Relaxed structures from a DFT study of S substituting for Ru at the coincidence interface of RuAl(110) with Ta-terminated WC-type TaN(0001)

They can include metastable forms and reference structures, such as a clean host or a free molecule. Learned potentials proposed many of the starting structures, and made any amorphous part.

A periodic cell (Al72N60Ru71STa80), relaxed in r2SCAN with the first 64 atoms held:
284
Lattice="5.9655 8.4365 0 -11.931 8.4365 0 0.6049 -0.4314 24.0188" pbc="T T T"
Ru -0.198 3.877 0.05
Ru 2.674 3.873 0.046
Ru -9.371 7.977 0.029
Ru 2.785 8.096 0.05
Ru 5.657 8.091 0.046
Ru -6.388 12.195 0.029
Ru -3.021 3.96 0.136
Ru -6.536 7.944 0.085
Ru -0.039 8.178 0.136
Ru -3.553 12.163 0.085
Al -7.869 5.762 0.229
Al -4.887 9.981 0.229
Al 1.196 1.733 0.281
Al -4.742 5.963 0.293
Al 4.179 5.951 0.281
Al -1.648 6.105 0.28
Al -1.759 10.181 0.293
Al 1.334 10.323 0.28
Al -1.744 1.773 0.514
Al 1.239 5.992 0.514
Al -7.832 10.123 0.498
Al -4.849 14.341 0.498
N -7.121 5.087 20.329
N -4.138 9.305 20.329
N 0.288 2.91 20.411
N 2.993 4.179 20.408
N -2.124 4.574 20.388
N 0.577 5.854 20.417
N -4.454 6.329 20.361
N -9.497 6.762 20.38
N 3.271 7.128 20.411
N -1.829 7.568 20.38
N -6.803 8.029 20.374
N 5.976 8.397 20.408
N 0.858 8.792 20.388
N -9.223 9.69 20.395
N 3.56 10.072 20.417
N -1.472 10.547 20.361
N -6.514 10.981 20.38
N 1.154 11.786 20.38
N -3.82 12.247 20.374
N -6.24 13.908 20.395
Ta -5.48 4.962 21.841
Ta -7.744 6.663 21.811
Ta -5.074 7.925 21.828
Ta -2.498 9.18 21.841
Ta -4.761 10.881 21.811
Ta -2.091 12.143 21.828
Ta -0.699 1.495 21.908
Ta 2.005 2.802 21.868
Ta -3.192 3.158 21.86
Ta -0.463 4.375 21.855
Ta 2.284 5.713 21.908
Ta -2.798 6.119 21.855
Ta 4.987 7.02 21.868
Ta -0.21 7.376 21.86
Ta -10.173 8.265 21.854
Ta 2.52 8.593 21.855
Ta -7.499 9.578 21.879
Ta 0.185 10.337 21.855
Ta -7.19 12.484 21.854
Ta -4.517 13.796 21.879
Ru -2.602 7.623 24.012
Ru 0.381 11.841 24.012
Al -4.739 3.876 2.287
Ru -6.281 5.924 2.279
Ru -3.242 5.967 2.317
Al -10.756 8.01 2.33
Al -4.772 8.016 2.263
Al -1.756 8.093 2.285
Al 4.188 8.089 2.349
Ru -6.261 10.109 2.331
Ru -3.297 10.145 2.279
Ru -0.26 10.186 2.32
Al -7.772 12.228 2.331
Al -1.794 12.235 2.269
Ru -3.28 14.327 2.333
Ru -0.247 1.73 2.403
Al -1.723 3.855 2.385
Al 1.21 3.871 2.352
Ru 2.738 5.948 2.406
Ru -0.29 5.982 2.382
Al -7.817 8.022 2.356
Al 1.262 8.072 2.389
Ru -9.307 10.155 2.385
Ru 2.69 10.197 2.38
Al -4.831 12.241 2.359
Ru -6.326 14.372 2.386
Ru -3.273 3.84 4.449
Al -7.746 5.917 4.441
Al -4.765 5.93 4.428
Ru -9.26 8.026 4.427
Ru -6.246 8.023 4.399
Ru -3.267 8.039 4.407
Ru 5.666 8.044 4.446
Ru -0.288 8.057 4.449
Al -4.759 10.137 4.436
Al -1.784 10.151 4.428
Ru -6.274 12.246 4.43
Ru -3.269 12.247 4.414
Ru -0.286 12.257 4.411
Al -1.791 1.73 4.488
Al 1.192 1.722 4.521
Ru -0.294 3.844 4.468
Ru 2.692 3.827 4.453
Al -1.784 5.947 4.5
Al 1.204 5.947 4.506
Al 4.172 5.938 4.53
Ru 2.691 8.058 4.48
Al -7.751 10.134 4.45
Al 1.203 10.164 4.499
Al -4.772 14.353 4.458
Al 1.186 3.824 6.539
Ru -6.262 5.904 6.548
Al -10.741 8.047 6.522
Al -7.731 8.028 6.466
Al -4.769 8.018 6.519
Al -1.781 8.023 6.548
Ru -6.247 10.133 6.541
Ru -3.281 10.126 6.544
Al -4.774 12.247 6.5
Al -1.785 12.237 6.527
Al -7.733 12.26 6.541
Ru -0.323 1.726 6.578
Al -4.761 3.803 6.552
Al -1.792 3.837 6.6
Ru -3.286 5.918 6.587
Ru -0.288 5.939 6.619
Ru 2.684 5.947 6.609
Al 1.193 8.049 6.605
Al 4.18 8.041 6.564
Ru -9.217 10.147 6.567
Ru -0.299 10.136 6.582
Ru 2.698 10.153 6.619
Ru -3.272 14.348 6.553
Ru -6.245 14.368 6.571
Al 1.224 1.71 8.547
Ru 2.673 3.86 8.639
Al -4.834 5.889 8.645
Ru -9.195 7.986 8.584
Ru -6.326 8.032 8.622
Al -1.853 10.113 8.641
Al -7.73 10.165 8.636
Ru -3.33 12.229 8.624
Al -1.745 1.745 8.747
Ru -0.249 3.833 8.719
Al -7.749 5.858 8.668
Al -1.791 5.894 8.741
Al 4.246 5.936 8.659
Al 1.205 5.992 8.75
Ru -3.284 7.983 8.659
Ru -0.323 8.039 8.748
Ru 2.725 8.067 8.728
Ru 5.689 8.069 8.661
Al -4.777 10.099 8.652
Al 1.197 10.111 8.744
Ru -6.232 12.224 8.651
Ru -0.288 12.191 8.671
Al -4.764 14.341 8.659
Ru -3.288 3.8 8.751
Al -10.737 7.877 10.502
Al -4.829 7.968 10.51
Al -7.746 12.232 10.55
Al -1.855 12.195 10.51
Al -1.731 3.831 10.748
Al 1.259 4.062 10.736
Al -7.672 7.985 10.713
Al 1.236 8.058 10.744
Al -4.752 12.255 10.738
Al -4.868 3.619 10.791
Al -1.929 7.867 10.783
Al 4.299 8.154 10.75
Ru 0.117 1.786 10.921
Ru -3.537 5.811 10.926
Ru 2.921 5.999 10.896
Ru -0.567 10.031 10.935
Ru -6.367 5.8 10.985
Ru -0.263 5.967 11.038
Ru -3.406 10.07 10.983
Ru 2.803 10.143 11.037
Ru -6.258 10.153 10.956
Ru -6.199 14.335 10.98
Ru -3.27 14.398 10.979
S -9.515 9.764 11.458
Ta -5.113 7.895 13.143
Ta -2.118 12.116 13.144
Ta -0.806 1.493 13.211
Ta -3.087 3.275 13.214
Ta -0.413 4.442 13.217
Ta -5.354 4.972 13.22
Ta 2.186 5.703 13.218
Ta -2.686 6.232 13.21
Ta -7.789 6.598 13.179
Ta 4.91 6.926 13.213
Ta -0.11 7.491 13.211
Ta -10.282 8.229 13.188
Ta 2.58 8.655 13.207
Ta -2.374 9.193 13.222
Ta -7.538 9.579 13.174
Ta 0.3 10.446 13.211
Ta -4.801 10.805 13.186
Ta -7.249 12.492 13.179
Ta -4.563 13.768 13.17
Ta 1.934 2.782 13.268
N -7.108 5.088 14.642
N -6.836 8.033 14.626
N -4.128 9.302 14.647
N -6.548 10.948 14.638
N -3.851 12.235 14.636
N -3.568 15.158 14.643
N 0.267 2.897 14.694
N -4.732 3.395 14.713
N 2.969 4.192 14.67
N -2.067 4.637 14.695
N 0.557 5.882 14.685
N -4.417 6.347 14.655
N 3.248 7.11 14.685
N -1.753 7.614 14.71
N 5.936 8.403 14.663
N 0.917 8.855 14.693
N -9.266 9.672 14.661
N 3.541 10.096 14.682
N -1.431 10.562 14.657
N -6.271 13.895 14.651
Ta -0.704 1.511 16.103
Ta 1.983 2.782 16.104
Ta -3.07 3.223 16.104
Ta -0.398 4.471 16.108
Ta -5.444 4.932 16.086
Ta 2.277 5.732 16.107
Ta -2.762 6.189 16.095
Ta -7.837 6.614 16.063
Ta 4.964 7.001 16.093
Ta -0.088 7.442 16.103
Ta -5.145 7.886 16.054
Ta -10.242 8.272 16.076
Ta 2.584 8.687 16.103
Ta -2.461 9.149 16.087
Ta -7.55 9.552 16.07
Ta 0.223 10.407 16.095
Ta -4.852 10.83 16.065
Ta -2.16 12.103 16.053
Ta -7.259 12.49 16.074
Ta -4.564 13.768 16.071
N 0.294 2.916 17.547
N -4.762 3.365 17.532
N 2.985 4.191 17.54
N -2.084 4.618 17.54
N -7.142 5.065 17.502
N 0.597 5.874 17.546
N -4.458 6.334 17.515
N -9.534 6.741 17.513
N 3.278 7.134 17.544
N -1.779 7.583 17.532
N -6.839 8.022 17.505
N 5.968 8.409 17.538
N 0.899 8.836 17.538
N -4.159 9.283 17.503
N -9.235 9.681 17.526
N 3.581 10.09 17.544
N -1.474 10.552 17.515
N -6.551 10.958 17.513
N -3.855 12.239 17.505
N -6.253 13.899 17.524
Ta -7.831 6.618 18.94
Ta -5.145 7.883 18.942
Ta -4.848 10.836 18.94
Ta -2.162 12.101 18.942
Ta -0.701 1.508 18.999
Ta 1.992 2.784 18.982
Ta -3.089 3.197 18.978
Ta -0.406 4.463 18.985
Ta -5.451 4.921 18.954
Ta 2.282 5.727 19
Ta -2.78 6.165 18.967
Ta 4.975 7.002 18.978
Ta -0.106 7.415 18.979
Ta -10.228 8.285 18.968
Ta 2.577 8.681 18.984
Ta -2.468 9.139 18.954
Ta -7.533 9.564 18.97
Ta 0.203 10.383 18.967
Ta -7.245 12.504 18.968
Ta -4.551 13.782 18.969

A periodic cell (Al72N60Ru71STa80), relaxed in r2SCAN with the first 64 atoms held:
284
Lattice="5.9655 8.4365 0 -11.931 8.4365 0 0.6049 -0.4314 24.0188" pbc="T T T"
Ru -0.198 3.877 0.05
Ru 2.674 3.873 0.046
Ru -9.371 7.977 0.029
Ru 2.785 8.096 0.05
Ru 5.657 8.091 0.046
Ru -6.388 12.195 0.029
Ru -3.021 3.96 0.136
Ru -6.536 7.944 0.085
Ru -0.039 8.178 0.136
Ru -3.553 12.163 0.085
Al -7.869 5.762 0.229
Al -4.887 9.981 0.229
Al 1.196 1.733 0.281
Al -4.742 5.963 0.293
Al 4.179 5.951 0.281
Al -1.648 6.105 0.28
Al -1.759 10.181 0.293
Al 1.334 10.323 0.28
Al -1.744 1.773 0.514
Al 1.239 5.992 0.514
Al -7.832 10.123 0.498
Al -4.849 14.341 0.498
N -7.121 5.087 20.329
N -4.138 9.305 20.329
N 0.288 2.91 20.411
N 2.993 4.179 20.408
N -2.124 4.574 20.388
N 0.577 5.854 20.417
N -4.454 6.329 20.361
N -9.497 6.762 20.38
N 3.271 7.128 20.411
N -1.829 7.568 20.38
N -6.803 8.029 20.374
N 5.976 8.397 20.408
N 0.858 8.792 20.388
N -9.223 9.69 20.395
N 3.56 10.072 20.417
N -1.472 10.547 20.361
N -6.514 10.981 20.38
N 1.154 11.786 20.38
N -3.82 12.247 20.374
N -6.24 13.908 20.395
Ta -5.48 4.962 21.841
Ta -7.744 6.663 21.811
Ta -5.074 7.925 21.828
Ta -2.498 9.18 21.841
Ta -4.761 10.881 21.811
Ta -2.091 12.143 21.828
Ta -0.699 1.495 21.908
Ta 2.005 2.802 21.868
Ta -3.192 3.158 21.86
Ta -0.463 4.375 21.855
Ta 2.284 5.713 21.908
Ta -2.798 6.119 21.855
Ta 4.987 7.02 21.868
Ta -0.21 7.376 21.86
Ta -10.173 8.265 21.854
Ta 2.52 8.593 21.855
Ta -7.499 9.578 21.879
Ta 0.185 10.337 21.855
Ta -7.19 12.484 21.854
Ta -4.517 13.796 21.879
Ru -2.602 7.623 24.012
Ru 0.381 11.841 24.012
Al -4.735 3.878 2.283
Ru -6.278 5.928 2.276
Ru -3.237 5.969 2.314
Al -10.755 8.014 2.327
Al -4.772 8.019 2.264
Al -1.75 8.096 2.285
Ru -6.261 10.112 2.33
Ru -3.296 10.146 2.277
Ru -0.256 10.188 2.315
Al -7.771 12.231 2.33
Al -1.789 12.238 2.26
Ru -3.278 14.332 2.329
Ru -0.24 1.735 2.407
Al -1.71 3.858 2.382
Al 1.214 3.875 2.353
Ru -0.283 5.985 2.382
Ru 2.741 5.953 2.409
Al -7.812 8.026 2.357
Al 1.266 8.076 2.389
Al 4.196 8.095 2.353
Ru -9.306 10.159 2.388
Ru 2.698 10.203 2.382
Al -4.835 12.244 2.353
Ru -6.326 14.377 2.385
Ru -3.252 3.844 4.437
Al -7.742 5.923 4.433
Al -4.76 5.932 4.42
Ru -9.26 8.037 4.422
Ru -6.245 8.029 4.402
Ru -3.262 8.044 4.405
Al -4.763 10.14 4.438
Al -1.779 10.153 4.425
Ru -3.267 12.248 4.394
Ru -6.276 12.252 4.428
Ru -0.281 12.258 4.399
Al -4.772 14.359 4.442
Al -1.765 1.737 4.508
Al 1.198 1.732 4.535
Ru 2.697 3.834 4.456
Ru -0.278 3.851 4.478
Al 4.182 5.948 4.531
Al -1.767 5.955 4.489
Al 1.213 5.958 4.508
Ru -0.278 8.067 4.452
Ru 2.704 8.069 4.475
Ru 5.681 8.055 4.454
Al -7.747 10.14 4.455
Al 1.212 10.171 4.492
Al -4.736 3.82 6.514
Ru -6.253 5.907 6.537
Al -7.753 8.026 6.463
Al -4.752 8.023 6.511
Al -1.776 8.033 6.549
Al -10.707 8.064 6.548
Ru -6.251 10.144 6.55
Ru -3.28 10.135 6.538
Al -4.765 12.249 6.471
Al -1.787 12.246 6.496
Al -7.728 12.277 6.548
Ru -3.282 14.36 6.528
Ru -0.286 1.74 6.619
Al -1.779 3.835 6.604
Al 1.21 3.841 6.57
Ru -3.262 5.925 6.562
Ru -0.279 5.944 6.619
Ru 2.699 5.955 6.612
Al 1.207 8.054 6.6
Al 4.197 8.06 6.559
Ru -0.285 10.14 6.57
Ru -9.207 10.165 6.576
Ru 2.707 10.161 6.615
Ru -6.224 14.386 6.569
Al -7.76 5.879 8.579
Al -4.811 5.911 8.588
Ru -9.154 8.034 8.634
Ru -6.317 8.041 8.591
Al -1.834 10.053 8.595
Ru -0.264 12.165 8.624
Ru -6.18 12.263 8.621
Ru -3.315 12.264 8.604
Al 1.283 1.744 8.659
Ru -3.313 3.824 8.744
Ru -0.259 3.862 8.73
Ru 2.713 3.866 8.667
Al -1.803 5.896 8.742
Al 4.275 5.953 8.654
Ru -3.286 7.978 8.677
Ru -0.3 8.001 8.738
Ru 2.751 8.062 8.718
Ru 5.702 8.086 8.658
Al -4.763 10.109 8.661
Al 1.221 10.082 8.741
Al -7.719 10.203 8.68
Al -4.73 14.414 8.669
Al -1.754 1.766 8.756
Al 1.248 5.969 8.751
Al -1.896 11.908 10.417
Al -4.872 7.991 10.504
Al -10.669 8.113 10.523
Al -7.674 12.312 10.521
Al 1.267 8.033 10.734
Al -7.735 8.119 10.736
Al -4.739 12.258 10.731
Al -4.816 3.561 10.785
Al -1.77 3.868 10.75
Al 1.354 3.984 10.766
Al -1.911 7.815 10.786
Al 4.357 8.188 10.756
Ru -0.034 1.85 10.911
Ru -3.645 5.84 10.932
Ru 2.987 6.052 10.92
Ru -0.514 9.963 10.927
Ru -0.173 5.935 11.036
Ru -3.409 10.019 11.001
Ru 2.802 10.121 11.043
Ru -9.136 10.214 10.991
Ru -6.25 10.199 10.972
Ru -6.107 14.405 10.979
Ru -3.244 14.452 10.979
S -7.053 5.238 11.547
Ta -7.268 12.473 13.149
Ta -0.81 1.471 13.209
Ta 1.919 2.69 13.213
Ta -3.096 3.271 13.205
Ta -0.416 4.423 13.204
Ta -5.372 4.99 13.239
Ta 2.173 5.687 13.205
Ta -2.701 6.221 13.19
Ta 4.907 6.91 13.21
Ta -0.105 7.474 13.206
Ta -5.111 7.918 13.175
Ta -10.268 8.262 13.159
Ta 2.576 8.643 13.205
Ta -2.366 9.171 13.215
Ta -7.538 9.551 13.189
Ta 0.299 10.441 13.214
Ta -4.822 10.808 13.183
Ta -2.158 12.094 13.151
Ta -4.581 13.786 13.197
Ta -7.848 6.647 13.284
N 2.96 4.172 14.65
N -4.133 9.294 14.647
N -6.554 10.94 14.643
N -3.861 12.235 14.643
N 0.255 2.886 14.681
N -4.741 3.414 14.7
N -2.073 4.63 14.687
N -7.13 5.083 14.673
N 0.555 5.87 14.683
N -4.417 6.352 14.655
N 3.242 7.102 14.679
N -1.756 7.605 14.702
N -6.84 8.032 14.674
N 5.94 8.393 14.659
N 0.909 8.853 14.684
N -9.26 9.675 14.654
N 3.534 10.094 14.683
N -1.44 10.564 14.656
N -6.276 13.888 14.651
N -3.581 15.168 14.67
Ta -0.712 1.506 16.1
Ta 1.975 2.78 16.09
Ta -3.075 3.221 16.099
Ta -0.403 4.464 16.099
Ta -5.448 4.933 16.093
Ta 2.273 5.723 16.097
Ta -2.763 6.184 16.09
Ta -7.841 6.615 16.098
Ta 4.958 6.997 16.09
Ta -0.091 7.436 16.098
Ta -5.147 7.884 16.068
Ta -10.251 8.273 16.075
Ta 2.578 8.684 16.099
Ta -2.463 9.146 16.084
Ta -7.554 9.554 16.082
Ta 0.217 10.407 16.092
Ta -4.858 10.83 16.068
Ta -2.167 12.101 16.064
Ta -7.265 12.486 16.065
Ta -4.57 13.767 16.079
N 0.29 2.913 17.542
N 2.983 4.189 17.533
N -2.087 4.615 17.536
N -7.142 5.062 17.513
N 0.594 5.87 17.541
N -4.457 6.331 17.518
N 3.273 7.131 17.541
N -1.781 7.581 17.528
N -6.84 8.023 17.519
N 5.963 8.407 17.536
N 0.896 8.834 17.535
N -4.159 9.282 17.506
N -9.242 9.681 17.527
N 3.575 10.088 17.542
N -1.476 10.549 17.515
N -6.555 10.96 17.514
N 1.201 11.801 17.532
N -3.859 12.237 17.509
N -6.259 13.897 17.524
N -3.577 15.178 17.523
Ta -7.833 6.618 18.949
Ta -5.145 7.883 18.947
Ta -4.849 10.835 18.942
Ta -2.163 12.1 18.946
Ta -0.704 1.507 18.997
Ta 1.989 2.784 18.977
Ta -3.09 3.196 18.977
Ta -0.407 4.461 18.982
Ta -5.451 4.92 18.957
Ta 2.28 5.725 18.996
Ta -2.78 6.163 18.966
Ta 4.972 7.001 18.977
Ta -0.107 7.414 18.976
Ta -10.232 8.286 18.969
Ta 2.575 8.679 18.982
Ta -2.469 9.138 18.953
Ta -7.536 9.565 18.973
Ta 0.202 10.381 18.966
Ta -7.248 12.503 18.965
Ta -4.554 13.781 18.972

A periodic cell (Al72N60Ru71STa80), relaxed in r2SCAN with the first 64 atoms held:
284
Lattice="5.9655 8.4365 0 -11.931 8.4365 0 0.6049 -0.4314 24.0188" pbc="T T T"
Ru -0.198 3.877 0.05
Ru 2.674 3.873 0.046
Ru -9.371 7.977 0.029
Ru 2.785 8.096 0.05
Ru 5.657 8.091 0.046
Ru -6.388 12.195 0.029
Ru -3.021 3.96 0.136
Ru -6.536 7.944 0.085
Ru -0.039 8.178 0.136
Ru -3.553 12.163 0.085
Al -7.869 5.762 0.229
Al -4.887 9.981 0.229
Al 1.196 1.733 0.281
Al -4.742 5.963 0.293
Al 4.179 5.951 0.281
Al -1.648 6.105 0.28
Al -1.759 10.181 0.293
Al 1.334 10.323 0.28
Al -1.744 1.773 0.514
Al 1.239 5.992 0.514
Al -7.832 10.123 0.498
Al -4.849 14.341 0.498
N -7.121 5.087 20.329
N -4.138 9.305 20.329
N 0.288 2.91 20.411
N 2.993 4.179 20.408
N -2.124 4.574 20.388
N 0.577 5.854 20.417
N -4.454 6.329 20.361
N -9.497 6.762 20.38
N 3.271 7.128 20.411
N -1.829 7.568 20.38
N -6.803 8.029 20.374
N 5.976 8.397 20.408
N 0.858 8.792 20.388
N -9.223 9.69 20.395
N 3.56 10.072 20.417
N -1.472 10.547 20.361
N -6.514 10.981 20.38
N 1.154 11.786 20.38
N -3.82 12.247 20.374
N -6.24 13.908 20.395
Ta -5.48 4.962 21.841
Ta -7.744 6.663 21.811
Ta -5.074 7.925 21.828
Ta -2.498 9.18 21.841
Ta -4.761 10.881 21.811
Ta -2.091 12.143 21.828
Ta -0.699 1.495 21.908
Ta 2.005 2.802 21.868
Ta -3.192 3.158 21.86
Ta -0.463 4.375 21.855
Ta 2.284 5.713 21.908
Ta -2.798 6.119 21.855
Ta 4.987 7.02 21.868
Ta -0.21 7.376 21.86
Ta -10.173 8.265 21.854
Ta 2.52 8.593 21.855
Ta -7.499 9.578 21.879
Ta 0.185 10.337 21.855
Ta -7.19 12.484 21.854
Ta -4.517 13.796 21.879
Ru -2.602 7.623 24.012
Ru 0.381 11.841 24.012
Al -4.737 8.028 2.219
Al -4.744 3.882 2.287
Ru -6.277 5.936 2.275
Ru -3.237 5.968 2.317
Al -10.755 8.018 2.317
Al -7.83 8.033 2.339
Al -1.757 8.103 2.288
Al 4.169 8.092 2.328
Ru -6.258 10.124 2.33
Ru -3.294 10.166 2.284
Ru -0.262 10.191 2.321
Al -7.773 12.237 2.343
Al -1.791 12.247 2.273
Ru -3.281 14.336 2.335
Ru -0.247 1.738 2.412
Al -1.717 3.86 2.389
Al 1.208 3.88 2.368
Ru 2.731 5.948 2.413
Ru -0.29 5.989 2.387
Al 1.255 8.079 2.385
Ru -9.311 10.17 2.387
Ru 2.689 10.209 2.383
Al -4.832 12.256 2.374
Ru -6.328 14.382 2.391
Ru -6.181 8.045 4.308
Ru -3.271 3.848 4.446
Al -7.735 5.943 4.433
Al -4.755 5.931 4.431
Ru -9.265 8.05 4.421
Ru -3.265 8.058 4.409
Ru 5.632 8.061 4.401
Al -1.793 10.175 4.437
Ru -6.279 12.275 4.449
Ru -3.265 12.299 4.438
Ru -0.292 12.273 4.415
Al -1.79 1.744 4.513
Al 1.186 1.736 4.546
Ru -0.297 3.85 4.491
Ru 2.687 3.81 4.485
Al 1.202 5.947 4.515
Al 4.158 5.944 4.546
Al -1.786 5.958 4.505
Ru -0.293 8.069 4.452
Ru 2.674 8.072 4.471
Al -7.744 10.157 4.451
Al -4.747 10.185 4.45
Al 1.192 10.18 4.505
Al -4.776 14.38 4.474
Al -7.558 8.054 6.241
Al -10.86 8.069 6.42
Al -4.764 3.82 6.547
Al -4.779 8.047 6.512
Al 4.148 8.065 6.535
Al -4.747 12.305 6.502
Al -1.803 12.272 6.541
Ru -0.313 1.733 6.635
Al -1.807 3.848 6.606
Al 1.206 3.829 6.578
Ru -6.265 5.921 6.558
Ru -3.292 5.942 6.588
Ru -0.293 5.95 6.626
Ru 2.663 5.96 6.626
Al -1.791 8.041 6.558
Al 1.18 8.068 6.613
Ru -9.198 10.048 6.645
Ru -6.253 10.18 6.569
Ru -3.286 10.151 6.563
Ru -0.314 10.157 6.591
Ru 2.681 10.174 6.623
Al -7.763 12.283 6.564
Ru -6.25 14.412 6.606
Ru -3.244 14.509 6.627
S -8.916 8.067 8.135
Al -4.858 5.914 8.648
Ru -6.477 8.048 8.609
Ru -6.206 12.299 8.637
Al 1.189 1.841 8.658
Ru -0.293 3.899 8.725
Ru 2.685 3.863 8.698
Al -7.705 5.777 8.71
Al -1.828 5.934 8.747
Al 4.224 5.962 8.67
Ru -3.345 8.006 8.666
Ru 2.714 8.088 8.737
Ru 5.647 8.102 8.652
Al -4.798 10.128 8.676
Al -1.876 10.122 8.657
Al 1.19 10.118 8.747
Al -7.673 10.322 8.723
Ru -0.288 12.184 8.677
Ru -3.34 12.274 8.653
Al -4.781 14.377 8.696
Al -1.784 1.797 8.771
Ru -3.316 3.839 8.755
Al 1.211 6.001 8.764
Ru -0.343 8.047 8.753
Al -10.562 8.103 10.401
Al -4.903 8.01 10.496
Al -1.854 12.192 10.532
Al -7.695 12.358 10.549
Al 1.211 8.075 10.745
Al -4.894 3.639 10.801
Al -1.767 3.85 10.754
Al 1.284 4.015 10.771
Al -1.949 7.873 10.782
Al -7.753 8.049 10.849
Al 4.326 8.211 10.78
Al -4.799 12.259 10.758
Ru -0.016 1.815 10.9
Ru -3.582 5.84 10.931
Ru 2.934 6.075 10.917
Ru -0.578 10.035 10.939
Ru -6.412 5.861 10.99
Ru -0.255 5.96 11.044
Ru -3.428 10.075 10.988
Ru -9.165 10.234 11.02
Ru -6.302 10.189 10.98
Ru 2.754 10.155 11.042
Ru -3.309 14.369 11.019
Ru -6.129 14.466 10.99
Ta -5.123 7.898 13.146
Ta -10.246 8.249 13.117
Ta -0.804 1.47 13.202
Ta 1.931 2.696 13.208
Ta -3.094 3.265 13.214
Ta -0.415 4.426 13.211
Ta -5.353 4.966 13.228
Ta 2.182 5.68 13.216
Ta -2.691 6.222 13.206
Ta -7.785 6.568 13.208
Ta 4.904 6.911 13.213
Ta -0.11 7.478 13.212
Ta 2.57 8.642 13.208
Ta -2.377 9.187 13.224
Ta -7.54 9.57 13.201
Ta 0.301 10.437 13.214
Ta -4.798 10.805 13.191
Ta -2.119 12.094 13.165
Ta -7.252 12.482 13.163
Ta -4.55 13.776 13.19
N -6.835 8.012 14.647
N 5.95 8.386 14.64
N -9.258 9.664 14.647
N -6.548 10.941 14.646
N -3.848 12.226 14.649
N -3.568 15.158 14.639
N 0.265 2.881 14.677
N -4.734 3.388 14.714
N 2.967 4.172 14.66
N -2.068 4.628 14.692
N -7.107 5.073 14.659
N 0.557 5.869 14.686
N -4.416 6.34 14.655
N 3.244 7.101 14.682
N -1.754 7.606 14.71
N 0.914 8.844 14.695
N -4.127 9.295 14.651
N 3.54 10.086 14.682
N -1.43 10.552 14.664
N -6.268 13.888 14.654
Ta -0.705 1.501 16.094
Ta 1.981 2.775 16.088
Ta -3.07 3.215 16.103
Ta -0.399 4.46 16.101
Ta -5.442 4.924 16.09
Ta 2.278 5.72 16.101
Ta -2.761 6.181 16.094
Ta -7.837 6.608 16.072
Ta 4.964 6.994 16.088
Ta -0.088 7.433 16.103
Ta -5.144 7.879 16.058
Ta -10.243 8.265 16.057
Ta 2.584 8.679 16.102
Ta -2.461 9.141 16.089
Ta -7.548 9.544 16.076
Ta 0.222 10.398 16.098
Ta -4.853 10.826 16.07
Ta -2.16 12.096 16.063
Ta -7.259 12.484 16.068
Ta -4.564 13.763 16.075
N 0.295 2.909 17.541
N 2.986 4.185 17.535
N -2.083 4.612 17.538
N -7.141 5.06 17.508
N 0.597 5.866 17.544
N -4.457 6.329 17.516
N -9.536 6.739 17.512
N 3.278 7.128 17.542
N -1.779 7.577 17.532
N -6.838 8.017 17.509
N 5.969 8.404 17.53
N 0.899 8.829 17.539
N -4.159 9.278 17.506
N -9.238 9.676 17.522
N 3.581 10.085 17.543
N -1.474 10.545 17.518
N -6.552 10.956 17.515
N 1.205 11.796 17.534
N -3.855 12.235 17.51
N -6.254 13.895 17.524
Ta -7.831 6.616 18.942
Ta -5.145 7.88 18.944
Ta -4.848 10.834 18.942
Ta -2.162 12.098 18.945
Ta -0.701 1.505 18.995
Ta 1.992 2.781 18.976
Ta -3.088 3.193 18.978
Ta -0.405 4.459 18.983
Ta -5.45 4.918 18.956
Ta 2.282 5.724 18.997
Ta -2.779 6.161 18.967
Ta 4.975 7 18.976
Ta -0.105 7.412 18.978
Ta -10.229 8.283 18.963
Ta 2.578 8.677 18.983
Ta -2.468 9.136 18.955
Ta -7.535 9.562 18.97
Ta 0.204 10.379 18.968
Ta -7.246 12.501 18.966
Ta -4.552 13.78 18.97
